Relaxed point defects in Hf5ZrN5 (C2/m)

Each is one defect in a periodic cell, named by the atoms that it adds and removes. Nearby atoms may have rearranged, and its site needn't be the most stable one. Unless it was free, the lattice is the bulk crystal's, which may come from another functional.

Os in place of one Hf atom (Hf29N30OsZr6), relaxed in r2SCAN:
66
Lattice="-3.0138 6.8659 -6.0435 -6.0276 0 -12.0871 -10.1001 0 -0.0016" pbc="T T T"
Hf -18.138 4.596 -16.123
N -13.029 4.583 -16.116
Zr -15.116 4.568 -15.105
N -10.051 4.599 -15.133
Hf -12.092 4.577 -14.121
N -7.081 4.574 -14.134
Hf -14.104 2.274 -13.09
N -9.016 2.266 -13.075
N -14.082 4.573 -13.086
Hf -9.019 4.577 -13.102
Hf -11.078 2.306 -12.088
Hf -6.028 4.583 -12.087
Hf -13.162 0 -11.084
N -8.045 0 -11.099
N -13.14 2.266 -11.101
Hf -8.051 2.274 -11.086
Hf -13.136 4.577 -11.074
N -8.073 4.573 -11.09
N -15.089 0 -10.063
Hf -10.085 0 -10.063
Hf -15.124 2.27 -10.079
N -10.016 2.283 -10.073
Hf -10.063 4.577 -10.055
N -15.074 4.574 -10.042
N -12.093 0 -9.097
Zr -7.038 0 -9.072
Zr -12.102 2.298 -9.062
N -7.037 2.267 -9.09
Zr -7.04 4.568 -9.071
N -12.105 4.599 -9.042
N -9.101 0 -8.09
Hf -9.078 2.289 -8.077
N -4.067 2.292 -8.09
N -9.126 4.583 -8.06
Hf -4.017 4.596 -8.053
Hf -14.106 0 -8.038
Hf -11.06 0 -7.057
N -6.025 0 -7.057
Hf -6.005 2.289 -7.059
N -11.068 2.293 -7.042
Hf -11.09 4.592 -7.046
N -6.002 4.6 -7.032
Hf -8.064 0 -6.044
Hf -3.014 2.283 -6.044
Hf -8.064 4.56 -6.044
N -10.126 4.6 -5.057
N -10.103 0 -5.032
Hf -5.068 0 -5.032
Hf -10.123 2.289 -5.03
N -5.059 2.293 -5.047
Hf -5.037 4.592 -5.042
Hf -2.021 0 -4.051
N -7.027 0 -3.999
N -12.061 2.292 -3.999
Hf -7.049 2.289 -4.012
Zr -9.089 0 -3.017
N -4.035 0 -2.991
N -9.091 2.267 -2.999
Zr -4.026 2.298 -3.027
Hf -6.043 0 -2.025
N -1.039 0 -2.026
N -6.112 2.283 -2.016
Hf -1.003 2.27 -2.009
N -8.082 0 -0.99
Hf -2.966 0 -1.005
Os 0 0 0

Os in place of one Zr atom (Hf30N30OsZr5), relaxed in r2SCAN:
66
Lattice="-3.0138 6.8659 -6.0435 -6.0276 0 -12.0871 -10.1001 0 -0.0016" pbc="T T T"
N -13.031 4.586 -16.098
Hf -8.032 4.589 -16.102
Zr -15.11 4.589 -15.11
N -10.059 4.6 -15.109
Hf -7.049 2.302 -14.111
Hf -12.087 4.589 -14.116
N -7.088 4.586 -14.121
Hf -14.077 2.283 -13.105
N -9.035 2.296 -13.077
N -14.074 4.58 -13.084
Hf -9.038 4.594 -13.113
Hf -6.034 0 -12.07
Hf -11.074 2.287 -12.083
Hf -6.032 4.579 -12.092
Hf -13.091 0 -11.096
N -8.05 0 -11.072
N -13.132 2.286 -11.093
Hf -8.067 2.272 -11.062
Hf -13.128 4.583 -11.072
N -8.071 4.57 -11.098
N -15.106 0 -10.064
Hf -10.037 0 -10.055
N -10.017 2.279 -10.054
Hf -5.018 2.277 -10.058
N -15.088 4.564 -10.056
Hf -10.056 4.564 -10.064
N -12.096 0 -9.067
Os -7.046 0 -9.066
Zr -12.096 2.277 -9.067
N -7.046 2.265 -9.066
N -12.096 4.579 -9.067
Zr -7.046 4.619 -9.066
N -9.086 0 -8.069
Hf -4.054 0 -8.077
Hf -9.073 2.277 -8.073
N -4.074 2.279 -8.077
N -9.103 4.564 -8.077
Hf -4.035 4.564 -8.067
N -6.041 0 -7.06
Hf -6.025 2.272 -7.069
Hf -11.063 4.583 -7.061
Hf -11.101 0 -7.037
N -11.06 2.286 -7.041
N -6.021 4.57 -7.034
Hf -8.057 0 -6.062
Hf -3.018 2.287 -6.048
Hf -8.06 4.579 -6.04
N -10.087 0 -5.066
N -5.057 2.296 -5.054
Hf -5.052 0 -5.004
Hf -10.114 2.283 -5.028
N -10.118 4.58 -5.049
Hf -5.053 4.594 -5.019
Hf -12.085 0 -4.025
N -7.021 0 -4.03
N -12.075 2.302 -4.012
Hf -7.043 2.302 -4.021
Zr -9.082 0 -3.023
N -4.032 0 -3.022
Zr -4.032 2.247 -3.022
N -9.082 2.287 -3.023
Hf -6.079 0 -2.021
N -1.042 0 -2.015
N -6.089 2.302 -2.034
N -8.077 0 -0.98
Hf -3.012 0 -1.04

Os in place of one N atom (Hf30N29OsZr6), relaxed in r2SCAN:
66
Lattice="-3.0138 6.8659 -6.0435 -6.0276 0 -12.0871 -10.1001 0 -0.0016" pbc="T T T"
N -13.023 4.574 -16.096
N -10.061 4.536 -15.139
Zr -15.096 4.558 -15.134
N -17.123 4.528 -14.146
Hf -12.089 4.591 -14.108
N -9.027 2.223 -13.083
Hf -14.074 2.302 -13.104
Hf -8.999 4.41 -13.121
N -14.107 4.571 -13.092
Hf -11.077 2.299 -12.083
Hf -6.044 4.586 -12.098
Hf -13.091 0 -11.113
N -8.068 0 -11.132
N -13.107 2.285 -11.109
Hf -8.068 2.289 -11.071
N -8.054 4.53 -11.052
Hf -13.142 4.558 -11.078
N -15.041 0 -10.128
Hf -10.07 0 -10.073
Hf -15.099 2.294 -10.08
N -10.009 2.292 -10.052
N -15.095 4.585 -10.06
Hf -10.069 4.592 -10.067
Zr -7.068 0 -9.19
N -12.042 0 -9.127
Zr -12.082 2.308 -9.091
N -7.048 2.33 -9.095
N -12.103 4.577 -9.052
Zr -7.052 4.578 -9.061
Hf -13.992 0 -8.178
N -9.14 0 -8.093
N -14.109 2.338 -8.102
Hf -9.075 2.275 -8.065
Hf -14.116 4.598 -8.091
N -9.119 4.57 -8.08
Hf -11.088 0 -7.078
Hf -5.986 2.456 -7.077
Hf -11.06 4.564 -7.06
Os -6.068 0 -6.978
N -11.093 2.295 -7.048
N -6.013 4.643 -7.039
Hf -3.03 2.28 -6.055
Hf -8.063 4.567 -6.039
Hf -8.297 0 -5.927
N -10.093 4.58 -5.065
N -10.232 0 -5.011
Hf -10.128 2.308 -5.034
N -5.04 2.336 -5.009
Hf -5.054 4.577 -5.027
Hf -4.992 0 -4.836
Hf -2.014 0 -3.992
N -12.081 2.281 -4.016
Hf -7.056 2.274 -4.024
Hf -12.086 4.572 -4.036
N -7.036 0 -3.933
Zr -9.099 0 -3.012
N -9.09 2.289 -3.009
Zr -4.038 2.288 -3.017
N -4.033 0 -2.911
Hf -6.084 0 -1.97
N -1.05 0 -2.015
Hf -11.102 2.268 -2.047
N -6.105 2.296 -2.036
N -8.065 0 -0.999
Hf -2.993 0 -1
Hf -10.076 0 -0.022
